Tetragonal Cs4Zn3CdAs4 from first principles

This crystal was built from CsCdAs (P4/nmm; itself a constructed crystal) by replacing 75% of the Cd by Zn in an ordered pattern.

Structure relaxed by PBEsol in the program VASP. Also run on that structure: the hybrid M06-2X (VASP). Relaxed separately: the hybrid HSE06 (VASP) and the machine-learned potential PET-OMAD-S.

Computing times, on virtual CPUs of a shared Intel Xeon server
Method | k-points | One run
PBEsol (VASP) | 4×4×4 | 2.7 min on 1 CPU
M06-2X (VASP) | 2×2×2 | 7.9 min on 2 CPUs
HSE06 (VASP) | 3×3×3 | 6.2 min on 16 CPUs
PET-OMAD-S | n/a | under 1 s on 1 CPU
One run is the wall time to compute the 12-atom cell from scratch, at fixed geometry with those k-points, plus any analysis of its bands, orbitals and charges, which differs between methods. Semilocal runs correct the energies, forces and stresses of HSE06 (VASP) for a coarse k-mesh, and a single run's time leaves them out.

M06-2X is a global hybrid meta-GGA of the Minnesota family, with many parameters that were fitted to molecules. M06-2X typically makes a semiconductor's gap 2.3 eV too wide. The HSE06 k-mesh is coarse, which can put its gap about 0.1 eV off.

The crystal is tetragonal (I-42m). Its primitive cell in extended XYZ format, in Å:
12
Lattice="-4.4421 4.4421 0 -4.4421 -4.4421 0 4.4421 0 8.6232" pbc="T T T"
As 2.221 -0.092 7.178
As -2.221 0.092 7.178
As -4.35 -2.221 1.445
As -4.534 2.221 1.445
Zn 0 0 0
Zn -4.442 0 0
Zn -2.221 -2.221 0
Cd -2.221 2.221 0
Cs -6.663 -0.034 2.963
Cs -2.221 0.034 2.963
Cs 0.034 2.221 5.66
Cs -0.034 -2.221 5.66

At 0 K, PBEsol finds no imaginary vibration at the zone centre. Its PBEsol energy of mixing from CsCdAs and CsZnAs in the P4/nmm structure is +10 meV/atom.

Property | PBEsol | HSE06 | PET-OMAD-S | M06-2X
Band gap (eV) | 0.00 | 0.65 | n/a | 2.98
Formation energy (eV/atom) | −0.407 | −0.482 | −0.422 | n/a
Volume per atom (Å³) | 28.36 | 30.27 | 28.28 | n/a
Bulk modulus (GPa) | 20 | n/a | 22 | n/a
Shear modulus (GPa) | 14 | n/a | 17 | n/a
Debye temperature from elasticity (K) | 173 | n/a | 189 | n/a

It has no band gap in PBEsol.